Relaxed structures: Zn(0001) on TiN(001) (rock salt structure)

The metal film is strained to fit the substrate, and the learned potential PET-MAD placed it. DFT then relaxed the substrate's upper half and the film's two nearest planes, with the rest of the film rigid.

The substrate's slab alone (40 N and 40 Ti atoms), relaxed in r2SCAN+rVV10:
80
Lattice="2.9876 8.9629 0 -8.9629 2.9876 0 0 0 27.4217" pbc="T T F"
N 0 0 5.5
N -5.976 2.987 5.5
N -2.988 2.987 5.5
N 0 2.987 5.5
N -5.976 5.975 5.5
N -2.988 5.975 5.5
N 0 5.975 5.5
N -5.976 8.963 5.5
N -2.988 8.963 5.5
N 0 8.963 5.5
Ti -4.482 1.493 5.66
Ti -1.494 1.493 5.66
Ti -7.469 4.481 5.66
Ti -4.482 4.481 5.66
Ti -1.494 4.481 5.66
Ti 1.494 4.481 5.66
Ti -4.482 7.469 5.66
Ti -1.494 7.469 5.66
Ti 1.493 7.469 5.66
Ti -4.482 10.456 5.66
Ti 0 0 7.657
N -4.481 1.494 7.657
N -1.494 1.494 7.657
Ti -5.975 2.988 7.657
Ti -2.988 2.988 7.657
Ti 0 2.988 7.657
N -7.469 4.481 7.657
N -4.481 4.481 7.657
N -1.494 4.481 7.657
N 1.494 4.481 7.657
Ti -5.975 5.975 7.657
Ti -2.988 5.975 7.657
Ti 0 5.975 7.657
N -4.482 7.469 7.657
N -1.494 7.469 7.657
N 1.494 7.469 7.657
Ti -5.975 8.963 7.657
Ti -2.988 8.963 7.657
Ti 0 8.963 7.657
N -4.481 10.457 7.657
Ti -4.481 1.494 9.746
Ti -1.493 1.494 9.746
Ti -7.469 4.481 9.746
Ti -4.481 4.481 9.746
Ti -1.493 4.481 9.746
Ti 1.494 4.481 9.746
Ti -4.481 7.469 9.746
Ti -1.493 7.469 9.746
Ti 1.494 7.469 9.746
Ti -4.481 10.457 9.746
N 0 0 9.786
N -5.975 2.988 9.786
N -2.987 2.988 9.786
N 0 2.988 9.786
N -5.975 5.975 9.786
N -2.987 5.975 9.786
N 0 5.975 9.786
N -5.975 8.963 9.786
N -2.987 8.963 9.786
N 0 8.963 9.786
Ti 0.001 0 11.768
Ti -5.975 2.988 11.768
Ti -2.987 2.988 11.768
Ti 0.001 2.988 11.768
Ti -5.975 5.976 11.768
Ti -2.987 5.976 11.768
Ti 0.001 5.976 11.768
Ti -5.975 8.963 11.768
Ti -2.987 8.963 11.768
Ti 0.001 8.963 11.768
N -4.481 1.494 11.925
N -1.493 1.494 11.925
N -7.468 4.482 11.925
N -4.481 4.482 11.925
N -1.493 4.482 11.925
N 1.494 4.482 11.925
N -4.481 7.469 11.925
N -1.493 7.469 11.925
N 1.494 7.469 11.925
N -4.481 10.457 11.925

The strained film alone (60 Zn atoms), relaxed in r2SCAN+rVV10:
60
Lattice="2.9876 8.9629 0 -8.9629 2.9876 0 0 0 27.4217" pbc="T T F"
Zn -0.796 0.401 14.189
Zn 0.598 2.592 14.189
Zn -1.991 2.791 14.189
Zn -4.581 2.99 14.189
Zn -7.17 3.189 14.189
Zn -0.597 4.982 14.189
Zn -3.186 5.181 14.189
Zn -5.776 5.38 14.189
Zn 0.797 7.173 14.189
Zn -1.792 7.372 14.189
Zn -4.382 7.571 14.189
Zn -6.971 7.77 14.189
Zn -0.398 9.563 14.189
Zn -2.987 9.762 14.189
Zn -5.577 9.961 14.189
Zn -2.042 1.271 16.606
Zn -0.648 3.462 16.606
Zn -3.237 3.661 16.606
Zn -5.827 3.86 16.606
Zn -8.416 4.059 16.606
Zn 0.746 5.652 16.606
Zn -1.843 5.852 16.606
Zn -4.432 6.051 16.606
Zn -7.022 6.25 16.606
Zn 2.14 7.843 16.606
Zn -0.449 8.043 16.606
Zn -3.038 8.242 16.606
Zn -5.628 8.441 16.606
Zn -1.644 10.433 16.606
Zn -4.233 10.632 16.606
Zn -0.781 0.407 18.962
Zn 0.614 2.598 18.962
Zn -1.976 2.797 18.962
Zn -4.565 2.996 18.962
Zn -7.154 3.195 18.962
Zn -0.581 4.988 18.962
Zn -3.171 5.187 18.962
Zn -5.76 5.386 18.962
Zn 0.813 7.179 18.962
Zn -1.777 7.378 18.962
Zn -4.366 7.577 18.962
Zn -6.955 7.777 18.962
Zn -0.382 9.569 18.962
Zn -2.972 9.768 18.962
Zn -5.561 9.967 18.962
Zn -2.042 1.27 21.332
Zn -0.648 3.461 21.332
Zn -3.237 3.66 21.332
Zn -5.826 3.859 21.332
Zn -8.416 4.059 21.332
Zn 0.746 5.652 21.332
Zn -1.843 5.851 21.332
Zn -4.432 6.05 21.332
Zn -7.021 6.249 21.332
Zn 2.141 7.843 21.332
Zn -0.449 8.042 21.332
Zn -3.038 8.241 21.332
Zn -5.627 8.44 21.332
Zn -1.644 10.432 21.332
Zn -4.233 10.631 21.332
